Relaxed surfaces of HfTi2Ru3 (P-3m1)

Miller indices refer to the conventional cell with roughly a = 4.4 Å, c = 5.4 Å. A slab's termination, or an adsorbate's site, needn't be the most stable one. Unless it was free, the lattice is the bulk crystal's, which may come from another functional.

A (11-20) slab (4 Hf, 12 Ru and 8 Ti atoms), relaxed in RPBE:
24
Lattice="5.493 0 0 0 7.734 0 0 0 21.6979" pbc="T T F"
Hf 0 3.867 7.411
Ti 1.866 1.276 7.567
Ru 4.516 1.27 7.634
Ru 0.977 6.464 7.634
Ti 3.627 6.458 7.567
Ru 2.746 3.867 7.653
Ru 0.947 2.583 9.706
Ti 3.645 2.581 9.676
Ti 1.848 5.153 9.676
Ru 4.546 5.151 9.706
Hf 0 0 9.75
Ru 2.746 0 9.759
Hf 0 3.867 11.948
Ru 2.746 3.867 11.939
Ti 1.848 1.286 12.022
Ru 4.546 1.284 11.991
Ti 3.645 6.448 12.022
Ru 0.947 6.45 11.991
Ru 2.746 0 14.045
Ru 0.977 2.597 14.063
Ti 3.627 2.591 14.131
Ti 1.866 5.143 14.131
Ru 4.516 5.137 14.063
Hf 0 0 14.286

A (11-20) slab with CO added as an adsorbate (1 C, 4 Hf, 1 O, 12 Ru and 8 Ti atoms), relaxed in RPBE with the first 12 atoms held:
26
Lattice="5.493 0 0 0 7.734 0 0 0 21.6979" pbc="T T F"
Hf 0 3.867 6.161
Ti 1.866 1.276 6.317
Ti 3.627 6.458 6.317
Ru 4.516 1.27 6.384
Ru 2.746 3.867 6.403
Ru 0.977 6.464 6.384
Ti 3.645 2.581 8.426
Ti 1.848 5.153 8.426
Hf 0 0 8.5
Ru 2.746 0 8.509
Ru 0.947 2.583 8.456
Ru 4.546 5.151 8.456
Ti 1.882 1.251 10.732
Ru 2.718 3.835 10.727
Hf 5.477 3.884 10.684
Ru 4.593 1.303 10.765
Ru 0.952 6.449 10.754
Ti 3.652 6.446 10.776
Ru 2.751 0.029 12.771
Ru 4.5 5.168 12.794
Ti 3.616 2.604 12.912
Ti 1.844 5.173 12.902
Ru 0.928 2.628 12.974
Hf 0.006 0.019 13.065
C 0.866 2.805 14.855
O 0.835 2.907 16.023
